Relaxed structures from a DFT study of interstitial H near the interface of amorphous HfO2 on amorphous InGaZn4O7

They can include metastable forms and reference structures, such as a clean host or a free molecule. Learned potentials proposed many of the starting structures, and made any amorphous part.

A periodic cell (Ga11HHf40In11O157Zn44, net moment 1 μB), relaxed in r2SCAN:
264
Lattice="11 0 0 0 11 0 0 0 26.5684" pbc="T T T"
O 4.406 8.621 0.135
O 2.956 6.493 0.643
O 10.947 7.109 0.552
In 1.496 2.537 0.826
O 9.727 9.478 0.835
O 6.796 8.992 0.91
Zn 0.137 10.813 1.042
Zn 7.33 7.118 1.094
O 6.164 5.56 1.3
Zn 5.883 1.811 1.424
Zn 2.853 8.382 1.42
O 1.322 4.497 1.462
O 1.846 9.976 1.474
O 5.159 10.991 1.513
In 8.014 10.537 1.591
O 10.861 1.671 1.976
Zn 4.411 6.014 1.951
Zn 3.315 0.065 2.147
Zn 10.163 7.914 2.174
O 7.76 1.498 2.283
O 2.616 1.863 2.474
Zn 5.533 9.158 2.471
O 5.371 3.267 2.566
O 8.88 4.161 2.649
Ga 9.28 2.4 2.742
Zn 6.902 4.387 2.69
O 8.409 7.247 2.773
O 4.242 7.813 2.85
H 9.743 10.944 2.869
Zn 1.474 5.167 3.219
O 3.451 5.432 3.612
O 7.031 9.957 3.576
Zn 0.965 1.847 3.703
In 3.723 3.215 3.742
O 0.11 6.474 3.662
O 10.23 9.065 3.951
O 3.967 10.583 4.003
In 9.035 5.703 4.125
Zn 5.767 0.228 4.377
O 1.711 3.525 4.444
Zn 8.156 8.63 4.398
O 9.936 1.915 4.489
O 7.077 4.881 4.618
Ga 3.646 7.075 4.562
O 2.19 8.342 4.565
Zn 10.021 10.932 4.573
Ga 0.423 7.894 4.802
O 5.022 2.058 5.022
O 1.229 0.289 5.06
Ga 2.708 10.037 5.156
Zn 6.355 3.363 5.469
O 8.257 7.193 5.67
O 5.049 7.39 5.701
Zn 1.029 4.677 5.926
O 10.031 4.961 5.871
Zn 9.544 3.068 6.104
Zn 6.515 6.14 6.101
O 8.925 10.461 6.086
O 2.34 6.081 6.293
O 6.008 10.849 6.375
Ga 1.156 1.331 6.616
O 0.087 7.927 6.597
O 7.753 2.435 6.731
Zn 5.35 8.993 6.743
Zn 4.66 1.298 6.757
Ga 7.684 0.518 6.929
O 0.433 2.976 6.921
O 5.338 4.506 6.869
O 3.287 9.506 6.867
In 9.451 6.577 7.332
Zn 10.18 9.575 7.335
O 2.835 1.138 7.377
Zn 3.694 5.293 7.467
Zn 1.98 7.641 7.573
O 0.136 0.266 7.721
O 7.614 5.534 7.968
O 6.341 8.35 8.34
In 6.572 3.658 8.412
O 5.225 2.019 8.488
Ga 2.656 10.466 8.451
O 7.704 0.278 8.739
Zn 0.637 3.883 8.708
O 10.678 5.568 8.729
O 9.394 8.405 8.734
O 3.506 6.894 8.841
O 2.598 4.147 8.879
O 1.491 9.07 8.86
Zn 3.314 2.361 9.197
Ga 0.244 0.93 9.443
Zn 4.627 8.368 9.449
Zn 5.745 0.554 9.617
In 6.725 6.467 9.605
O 4.198 10.263 9.575
O 2.049 0.785 9.825
O 10.668 2.599 9.806
In 7.702 9.351 9.791
O 5.346 4.892 10.022
In 10.944 8.945 10.295
Zn 8.276 1.359 10.418
O 7.37 3.122 10.395
In 3.292 5.51 10.441
O 10.107 10.884 10.385
Ga 10.278 5.917 10.464
O 8.425 6.125 10.871
O 6.047 8.005 10.853
O 4.08 2.104 11.028
O 0.533 7.114 11.07
O 6.905 10.994 11.086
Zn 5.579 3.356 11.358
O 8.936 8.87 11.488
In 3.329 10.99 11.516
Zn 8.409 4.272 11.629
O 10.412 4.554 11.719
Zn 10.765 2.632 11.768
O 1.585 9.802 11.916
O 2.283 4.598 12.064
O 3.71 6.896 12.085
Zn 2.064 7.962 12.162
Zn 9.413 10.629 12.241
O 9.08 1.603 12.288
Zn 2.744 2.672 12.384
Zn 8.3 7.391 12.54
Ga 5.163 7.954 12.575
O 4.712 9.747 12.574
Zn 6.379 10.787 12.936
O 1.018 1.828 12.959
Zn 0.561 5.457 13.06
O 5.141 4.019 13.154
O 3.711 0.948 13.446
O 6.548 7.029 13.41
O 8.175 4.109 13.553
Zn 3.48 5.13 13.599
Zn 1.048 10.869 13.678
O 6.539 1.622 13.774
O 1.393 7.123 13.768
Ga 8.271 2.278 13.861
O 9.553 6.667 13.868
O 10.211 9.975 13.869
Zn 6.477 5.09 13.973
Zn 10.748 8.126 14.322
O 7.168 9.592 14.271
O 2.949 3.216 14.38
O 10.932 4.274 14.623
Zn 4.077 10.271 14.589
Hf 4.802 2.244 14.667
O 4.521 8.213 14.706
O 2.186 9.729 14.871
Hf 1.136 2.698 14.974
O 9.322 1.531 15.175
Hf 9.28 5.261 15.331
O 3.112 5.762 15.424
Hf 2.582 7.719 15.412
Hf 8.747 10.329 15.364
Hf 6.511 7.849 15.52
O 0.985 0.861 15.589
O 7.265 5.897 15.602
O 4.761 0.694 16.008
O 5.105 3.773 16.026
O 0.649 7.944 16.148
O 8.471 8.348 16.105
O 8.2 3.759 16.219
O 7.532 0.469 16.527
O 10.252 10.001 16.616
O 1.837 3.317 16.799
Hf 1.314 10.28 16.856
O 5.379 6.573 17.005
O 5.875 9.108 16.999
Hf 3.39 4.639 17.108
O 9.818 6.027 17.11
Hf 8.732 2.068 17.217
O 2.906 8.778 17.179
Hf 6.604 4.717 17.367
Hf 10.103 8.032 17.459
Hf 5.844 0.075 17.653
O 1.949 0.698 18.074
O 10.252 3.516 18.056
Hf 4.471 7.926 18.184
O 10.159 1.031 18.285
O 7.245 2.866 18.323
O 2.973 6.229 18.305
Hf 0.911 2.306 18.506
O 4.888 4.27 18.49
O 0.339 9.386 18.638
O 7.688 5.812 18.73
O 8.752 8.664 18.91
O 7.499 0.292 18.992
O 4.732 9.881 18.961
O 5.09 1.491 19.198
O 2.316 3.799 19.213
Hf 9.569 5.11 19.175
O 0.277 6.831 19.304
Hf 9.362 10.605 19.558
O 5.635 7.417 19.824
Hf 4.188 3.229 20.079
Hf 1.842 5.67 20.076
Hf 7.209 1.986 20.307
Hf 7.661 7.686 20.288
O 8.65 3.635 20.372
Hf 1.071 8.772 20.369
O 0.629 1.993 20.508
O 2.754 7.568 20.604
O 2.394 10.311 20.558
Hf 4.355 10.969 20.55
O 10.946 4.668 20.732
O 8.984 1.119 20.838
O 8.979 6.399 20.932
O 10.877 10.341 21.046
O 5.899 3.413 21.1
O 3.334 1.668 21.179
O 3.575 5.001 21.185
O 8.347 9.514 21.278
O 6.163 0.516 21.423
Hf 10.012 2.74 21.562
Hf 4.688 7.37 21.661
Hf 1.583 0.717 21.835
O 4.71 9.439 21.881
O 10.956 7.982 22.056
O 6.707 7.98 22.154
O 1.407 5.939 22.307
Hf 10.22 5.893 22.462
O 5.745 5.877 22.635
O 7.86 2.531 22.663
Hf 6.594 10.034 22.707
Hf 9.886 9.866 22.84
O 10.839 1.149 22.941
O 1.733 3.249 22.939
Hf 6.545 4.062 22.964
O 1.639 9.722 23.002
Hf 2.955 4.673 23.134
O 10.303 3.938 23.198
O 8.279 5.482 23.436
O 3.571 7.296 23.355
Hf 1.539 7.71 23.458
O 4.627 3.476 23.617
O 8.283 10.884 23.552
O 2.363 0.994 23.779
O 8.835 8.264 23.774
Hf 7.109 7.072 24.086
O 5.732 0.594 24.228
Hf 0.541 2.47 24.478
O 10.964 6.717 24.475
O 6.053 8.888 24.501
Hf 7.763 1.506 24.648
O 10.781 9.672 24.727
Hf 4.067 1.879 24.838
O 2.468 5.682 24.849
Zn 9.141 4.142 24.895
O 7.181 3.574 24.967
Hf 1.84 10.431 25.001
O 9.549 2.097 25.104
O 5.598 6.112 25.244
O 2.147 8.412 25.284
Hf 3.919 7.172 25.461
O 2.404 2.92 25.562
Hf 9.848 8.098 25.637
O 10.993 4.108 25.735
O 3.668 0.024 25.756
O 8.184 7 25.904
O 0.82 0.886 26.046
Hf 5.571 10.19 26.057
O 7.299 0.39 26.314
Zn 5.905 4.401 26.256
O 5.101 2.606 26.37
Hf 1.096 5.653 26.391

A periodic cell (Ga11HHf40In11O157Zn44, charge +1), relaxed in r2SCAN:
264
Lattice="11 0 0 0 11 0 0 0 26.5684" pbc="T T T"
O 4.365 8.601 0.119
In 2.476 2.628 0.541
O 2.925 6.472 0.629
O 10.951 7.114 0.572
Zn 0.182 10.781 0.697
O 6.755 8.974 0.9
O 9.678 9.531 0.89
Zn 7.34 7.099 1.119
Zn 5.833 1.719 1.339
O 1.49 4.327 1.295
O 6.15 5.543 1.309
Zn 2.801 8.347 1.41
O 1.784 9.931 1.459
In 7.946 10.509 1.628
O 5.082 10.923 1.556
Zn 4.407 6.044 1.954
O 10.588 1.11 2.206
Zn 10.163 7.974 2.179
Zn 3.245 10.955 2.214
O 2.613 1.82 2.441
O 5.337 3.212 2.438
Zn 5.511 9.099 2.529
O 7.635 1.356 2.556
H 10.449 0.293 2.719
O 8.874 4.044 2.688
Zn 6.868 4.334 2.681
O 8.446 7.231 2.755
O 4.173 7.801 2.859
Ga 9.114 2.29 2.996
Zn 1.48 5.119 3.051
Zn 0.988 1.871 3.62
O 3.455 5.393 3.575
O 0.153 6.464 3.606
O 7.019 9.872 3.585
In 3.755 3.211 3.74
O 10.268 9.192 3.928
O 3.984 10.616 4.044
In 9.034 5.699 4.094
Zn 5.823 0.267 4.313
O 1.698 3.532 4.353
Zn 8.234 8.727 4.532
O 9.992 1.875 4.604
O 7.066 4.873 4.58
Ga 3.585 7.014 4.614
O 2.186 8.366 4.568
Ga 0.412 7.923 4.733
Zn 10.236 10.914 4.936
O 5.06 2.095 5.001
O 1.282 0.327 5.066
Ga 2.741 10.029 5.188
Zn 6.408 3.368 5.514
O 8.272 7.174 5.656
O 5.052 7.389 5.67
Zn 1.054 4.727 5.831
O 10.051 4.973 5.833
Zn 6.519 6.149 6.071
O 8.881 10.316 6.144
Zn 9.594 3.096 6.181
O 2.419 6.103 6.2
O 6.025 10.859 6.333
O 0.102 7.913 6.545
Ga 1.213 1.405 6.614
Zn 4.699 1.303 6.734
O 7.796 2.415 6.732
Zn 5.384 8.99 6.703
Ga 7.697 0.49 6.937
O 0.528 3.063 6.903
O 5.36 4.521 6.868
O 3.302 9.475 6.892
In 9.468 6.582 7.316
O 2.874 1.125 7.355
Zn 10.292 9.551 7.431
Zn 3.714 5.318 7.47
Zn 1.999 7.691 7.522
O 0.043 0.395 7.637
O 7.64 5.524 7.96
O 6.354 8.357 8.316
In 6.573 3.672 8.431
O 5.236 2.024 8.477
Ga 2.672 10.479 8.453
O 7.689 0.282 8.748
Zn 0.682 3.922 8.71
O 10.705 5.59 8.708
O 1.365 9.172 8.745
O 3.467 6.935 8.819
O 9.409 8.386 8.758
O 2.642 4.174 8.869
Zn 3.332 2.377 9.191
Ga 0.232 0.961 9.401
Zn 4.651 8.372 9.421
Zn 5.743 0.562 9.627
In 6.761 6.484 9.587
O 4.189 10.261 9.586
O 2.041 0.807 9.788
O 10.699 2.638 9.791
In 7.718 9.363 9.793
O 5.359 4.923 10.014
In 10.957 8.978 10.336
Zn 8.268 1.366 10.43
O 7.369 3.135 10.403
In 3.302 5.542 10.438
Ga 10.302 5.942 10.442
O 10.104 10.919 10.362
O 6.074 8.027 10.83
O 8.451 6.147 10.859
O 4.086 2.112 11.021
O 0.573 7.13 11.036
O 6.906 0.004 11.096
Zn 5.579 3.379 11.366
In 3.332 0.009 11.521
O 8.961 8.903 11.497
Zn 8.433 4.291 11.614
O 10.431 4.575 11.7
Zn 10.779 2.647 11.753
O 1.586 9.812 11.888
O 2.304 4.617 12.064
O 3.73 6.929 12.057
Zn 2.083 7.975 12.153
O 9.09 1.624 12.286
Zn 9.427 10.66 12.252
Zn 2.75 2.687 12.38
Zn 8.321 7.41 12.527
Ga 5.185 7.978 12.552
O 4.722 9.766 12.572
O 1.024 1.83 12.954
Zn 6.388 10.806 12.951
Zn 0.572 5.464 13.051
O 5.142 4.038 13.162
O 3.715 0.962 13.45
O 6.568 7.059 13.391
O 8.179 4.124 13.534
Zn 3.474 5.124 13.629
O 1.405 7.13 13.748
Zn 1.048 10.89 13.688
O 6.538 1.642 13.782
Ga 8.27 2.293 13.857
Zn 6.485 5.122 13.942
O 9.565 6.68 13.851
O 10.222 9.989 13.883
Zn 10.757 8.132 14.325
O 7.183 9.613 14.29
O 2.95 3.225 14.369
O 10.932 4.276 14.607
Zn 4.085 10.285 14.587
Hf 4.802 2.262 14.681
O 4.537 8.226 14.699
O 2.186 9.749 14.86
Hf 1.138 2.706 14.97
O 9.318 1.538 15.171
Hf 9.273 5.265 15.298
Hf 2.597 7.731 15.382
Hf 8.768 10.326 15.396
O 3.099 5.773 15.456
Hf 6.53 7.871 15.511
O 0.977 0.88 15.623
O 7.255 5.913 15.584
O 4.768 0.7 16.01
O 5.082 3.783 16.053
O 0.662 7.936 16.135
O 8.483 8.35 16.119
O 8.178 3.77 16.195
O 7.551 0.465 16.562
O 10.272 9.984 16.657
O 1.845 3.329 16.789
Hf 1.329 10.261 16.858
O 5.379 6.571 17.008
O 5.891 9.11 17.014
O 9.796 6.012 17.075
O 2.932 8.768 17.148
Hf 8.74 2.092 17.196
Hf 3.376 4.674 17.159
Hf 6.598 4.736 17.352
Hf 10.139 7.995 17.477
Hf 5.84 0.08 17.661
O 10.237 3.512 18.047
O 1.951 0.672 18.096
Hf 4.488 7.937 18.172
O 10.133 1.019 18.283
O 7.252 2.872 18.314
O 2.986 6.261 18.405
Hf 0.906 2.29 18.463
O 4.896 4.3 18.51
O 0.448 9.287 18.635
O 7.691 5.845 18.733
O 8.801 8.657 18.949
O 7.465 0.264 19.033
O 4.703 9.896 18.968
O 5.112 1.501 19.211
O 2.301 3.811 19.186
Hf 9.579 5.119 19.16
O 0.195 6.694 19.241
Hf 9.325 10.624 19.58
O 5.608 7.425 19.846
Hf 4.179 3.256 20.089
Hf 1.796 5.635 20.126
Hf 7.194 2.002 20.279
Hf 7.654 7.661 20.275
O 0.565 1.971 20.443
O 8.635 3.633 20.399
Hf 1.083 8.82 20.43
Hf 4.364 10.992 20.567
O 2.405 10.321 20.656
O 10.909 4.649 20.764
O 2.658 7.511 20.797
O 8.952 1.14 20.872
O 8.924 6.364 20.974
O 10.848 10.355 21.042
O 3.316 1.7 21.119
O 5.912 3.431 21.101
O 3.461 4.851 21.296
O 8.345 9.532 21.314
O 6.161 0.549 21.457
Hf 10.014 2.764 21.555
Hf 4.69 7.38 21.703
Hf 1.541 0.805 21.817
O 4.764 9.443 21.872
O 10.957 7.891 22.016
O 6.736 7.959 22.167
O 1.348 5.792 22.391
Hf 10.153 5.894 22.503
O 1.476 2.962 22.73
O 5.735 5.892 22.659
Hf 6.672 10.013 22.657
O 7.845 2.545 22.779
Hf 9.965 9.874 22.901
O 10.812 1.055 23.046
Hf 6.486 4.066 22.969
O 1.374 9.67 23.016
O 10.202 3.922 23.238
Hf 2.715 4.385 23.201
O 3.618 7.44 23.407
Hf 1.572 7.614 23.414
O 4.578 3.425 23.524
O 8.227 5.462 23.523
O 2.645 0.767 23.597
O 8.309 10.856 23.629
O 8.893 8.249 23.79
Hf 7.093 7.096 24.12
O 5.767 0.611 24.225
Hf 0.341 2.516 24.542
O 10.965 6.763 24.489
O 6.119 8.937 24.51
Hf 7.748 1.504 24.643
Hf 4.131 1.725 24.596
O 2.413 5.724 24.785
O 10.73 9.816 24.924
Hf 1.842 10.41 24.923
O 6.997 3.507 25.049
Zn 8.993 4.2 24.96
O 2.345 3.086 25.063
O 9.472 2.101 25.289
O 5.585 6.12 25.265
O 2.114 8.431 25.251
Hf 3.889 7.149 25.454
O 10.854 4.219 25.692
Hf 9.851 8.111 25.664
O 3.663 0.028 25.766
O 8.184 7.018 25.928
O 1.035 1.055 26.026
Hf 5.531 10.147 26.099
Zn 5.762 4.383 26.297
O 4.588 2.655 26.428
Hf 1.054 5.648 26.356
O 7.11 0.58 26.461

A periodic cell (Ga11HHf40In11O157Zn44, net moment 1 μB), relaxed in r2SCAN:
264
Lattice="11 0 0 0 11 0 0 0 26.5684" pbc="T T T"
O 4.385 8.62 0.138
O 10.943 7.103 0.535
O 2.943 6.475 0.668
O 9.718 9.482 0.849
In 1.432 2.496 0.869
O 6.769 8.946 0.898
Zn 7.348 7.088 1.111
Zn 0.169 10.739 1.132
O 6.177 5.538 1.292
Zn 5.9 1.792 1.44
O 1.911 9.976 1.358
O 1.266 4.467 1.476
Zn 2.881 8.356 1.5
O 5.182 10.975 1.487
In 7.985 10.482 1.591
O 10.821 1.546 2.014
Zn 4.433 5.983 1.98
Zn 3.343 0.065 2.143
Zn 10.16 7.895 2.181
O 7.788 1.435 2.261
O 2.603 1.839 2.48
O 5.339 3.268 2.51
Zn 5.549 9.116 2.525
O 8.878 4.116 2.662
Zn 6.897 4.352 2.697
Ga 9.27 2.353 2.793
O 8.415 7.249 2.765
O 4.248 7.778 2.87
Zn 1.456 5.174 3.227
O 3.44 5.406 3.599
O 0.102 6.518 3.622
O 7.05 9.953 3.565
Zn 0.965 1.841 3.729
In 3.724 3.207 3.749
O 10.268 9.182 3.875
O 4 10.559 3.977
In 9.027 5.71 4.116
Zn 5.793 0.238 4.378
O 1.7 3.528 4.428
O 9.951 1.874 4.511
O 2.191 8.356 4.522
Zn 8.222 8.726 4.501
O 7.07 4.882 4.604
Ga 3.602 7.017 4.626
Ga 0.405 7.96 4.748
Zn 10.157 10.935 4.728
O 5.044 2.059 5.004
O 1.273 0.292 5.078
Ga 2.746 10.024 5.151
Zn 6.382 3.36 5.49
O 8.278 7.197 5.659
O 5.059 7.383 5.689
O 10.054 4.968 5.848
Zn 1.052 4.699 5.913
Zn 9.571 3.075 6.115
Zn 6.527 6.142 6.097
O 8.888 10.353 6.079
O 2.405 6.107 6.226
O 6.012 10.844 6.367
Ga 1.19 1.357 6.631
O 0.105 7.938 6.555
O 7.78 2.412 6.718
Zn 5.371 8.981 6.726
Zn 4.688 1.317 6.756
Ga 7.7 0.494 6.916
O 0.472 3.007 6.918
O 5.352 4.499 6.87
O 3.296 9.479 6.865
In 9.473 6.578 7.319
O 2.862 1.124 7.377
Zn 10.223 9.567 7.364
Zn 3.712 5.298 7.471
Zn 2.002 7.679 7.533
O 0.074 0.327 7.684
O 7.638 5.528 7.951
O 6.359 8.344 8.329
In 6.598 3.65 8.41
Ga 2.678 10.467 8.449
O 5.233 2.02 8.499
O 7.713 0.272 8.732
Zn 0.648 3.893 8.711
O 10.699 5.581 8.729
O 9.419 8.395 8.743
O 3.484 6.909 8.827
O 1.452 9.113 8.814
O 2.611 4.155 8.869
Zn 3.325 2.368 9.197
Ga 0.24 0.939 9.425
Zn 4.643 8.362 9.415
Zn 5.765 0.534 9.596
In 6.74 6.459 9.587
O 4.204 10.256 9.581
O 2.046 0.789 9.812
O 10.677 2.611 9.812
In 7.722 9.346 9.78
O 5.343 4.904 10.027
In 10.955 8.951 10.302
Zn 8.28 1.369 10.408
O 7.375 3.129 10.412
In 3.286 5.52 10.432
O 10.112 10.892 10.38
Ga 10.288 5.926 10.462
O 6.053 8.006 10.837
O 8.433 6.133 10.876
O 4.064 2.113 11.042
O 0.55 7.119 11.076
O 6.919 10.994 11.085
Zn 5.574 3.364 11.347
In 3.336 0.002 11.509
O 8.943 8.874 11.497
Zn 8.417 4.28 11.635
O 10.416 4.567 11.731
Zn 10.773 2.64 11.765
O 1.594 9.814 11.926
O 2.28 4.609 12.076
O 3.713 6.888 12.11
Zn 2.073 7.969 12.161
Zn 9.405 10.639 12.229
O 9.089 1.614 12.29
Zn 2.74 2.687 12.393
Zn 8.293 7.391 12.531
Ga 5.174 7.96 12.53
O 4.706 9.745 12.585
Zn 6.378 10.787 12.924
O 1.016 1.847 12.987
Zn 0.583 5.462 13.054
O 5.148 4.015 13.162
O 6.532 7.043 13.416
O 3.713 0.955 13.46
O 8.187 4.124 13.574
Zn 3.504 5.156 13.579
Zn 1.045 10.888 13.674
O 6.545 1.618 13.781
Ga 8.271 2.287 13.848
O 1.379 7.148 13.773
O 9.53 6.69 13.887
O 10.203 10.002 13.873
Zn 6.48 5.099 13.97
Zn 10.736 8.149 14.3
O 7.143 9.6 14.286
O 2.96 3.232 14.407
O 10.944 4.302 14.648
Zn 4.072 10.277 14.589
Hf 4.809 2.246 14.662
O 4.5 8.239 14.755
O 2.169 9.76 14.892
Hf 1.143 2.72 14.985
O 9.303 1.548 15.183
Hf 9.279 5.276 15.332
O 3.114 5.784 15.409
Hf 2.563 7.739 15.409
Hf 8.727 10.35 15.352
Hf 6.488 7.858 15.513
O 0.965 0.894 15.625
O 7.255 5.911 15.612
O 4.759 0.707 16.023
O 5.128 3.784 16.026
O 0.623 7.975 16.149
O 8.452 8.367 16.107
O 8.205 3.784 16.251
O 7.522 0.48 16.537
O 10.221 10.032 16.622
O 1.846 3.335 16.829
Hf 1.287 10.294 16.857
O 5.358 6.558 17.019
O 5.865 9.101 17.016
Hf 3.407 4.65 17.071
O 9.805 6.04 17.132
Hf 8.73 2.074 17.214
O 2.87 8.776 17.2
Hf 6.595 4.723 17.366
Hf 10.061 8.055 17.432
Hf 5.835 0.066 17.651
O 1.939 0.692 18.098
O 10.255 3.522 18.08
Hf 4.441 7.925 18.182
O 10.148 1.044 18.305
O 7.242 2.862 18.332
O 2.955 6.205 18.297
Hf 0.915 2.307 18.517
O 4.876 4.254 18.491
O 0.286 9.401 18.649
O 7.676 5.828 18.761
O 8.73 8.664 18.912
O 7.492 0.278 18.998
O 4.715 9.878 18.966
O 5.084 1.489 19.217
Hf 9.561 5.106 19.184
O 2.3 3.771 19.278
O 0.297 6.841 19.354
Hf 9.359 10.599 19.552
O 5.619 7.405 19.811
Hf 4.181 3.222 20.079
Hf 1.858 5.666 20.073
Hf 7.196 1.971 20.294
Hf 7.648 7.646 20.256
O 8.624 3.639 20.396
Hf 1.046 8.743 20.353
O 0.622 1.984 20.531
O 2.768 7.585 20.561
O 2.383 10.283 20.558
Hf 4.344 10.959 20.556
O 8.972 1.109 20.844
O 10.935 4.652 20.754
O 9.002 6.404 20.921
O 5.897 3.402 21.112
O 3.62 5.062 21.147
O 10.869 10.334 21.066
O 3.319 1.648 21.199
O 8.334 9.499 21.289
O 6.164 0.489 21.417
Hf 9.996 2.72 21.564
Hf 4.672 7.373 21.632
Hf 1.571 0.675 21.827
O 4.706 9.423 21.889
O 6.703 7.928 22.13
O 10.934 7.996 22.075
O 1.421 5.972 22.288
Hf 10.252 5.882 22.431
O 7.858 2.51 22.692
O 5.675 5.86 22.658
Hf 6.615 9.983 22.667
Hf 9.853 9.862 22.848
Hf 6.583 4.085 22.937
O 10.855 1.204 22.955
O 1.868 3.393 23.023
O 1.664 9.743 23.032
Hf 3.12 4.824 23.138
O 10.312 3.904 23.231
O 3.539 7.225 23.343
O 8.273 5.501 23.383
Hf 1.514 7.726 23.47
O 8.26 10.912 23.537
O 4.688 3.495 23.65
O 2.308 1.044 23.799
O 8.785 8.302 23.802
Hf 7.086 7.069 24.101
O 5.723 0.598 24.195
Hf 0.667 2.551 24.404
O 10.938 6.713 24.462
O 6.04 8.878 24.479
Hf 7.573 1.483 24.61
O 10.775 9.656 24.722
Hf 4.043 1.909 24.843
Zn 9.162 4.228 24.908
O 2.456 5.668 24.883
O 7.28 3.601 24.966
Hf 1.824 10.443 25.037
O 9.517 1.974 25.192
O 5.574 6.106 25.249
O 2.149 8.416 25.278
Hf 3.889 7.165 25.495
Hf 9.83 8.091 25.645
O 3.673 0.034 25.72
O 2.436 2.904 25.652
O 10.977 4.073 25.735
H 9.898 1.428 25.896
O 8.188 6.944 25.892
O 0.751 0.904 26.045
Hf 5.558 10.162 26.069
O 7.323 0.327 26.271
O 5.238 2.547 26.296
Zn 5.957 4.394 26.259
Hf 1.093 5.631 26.423
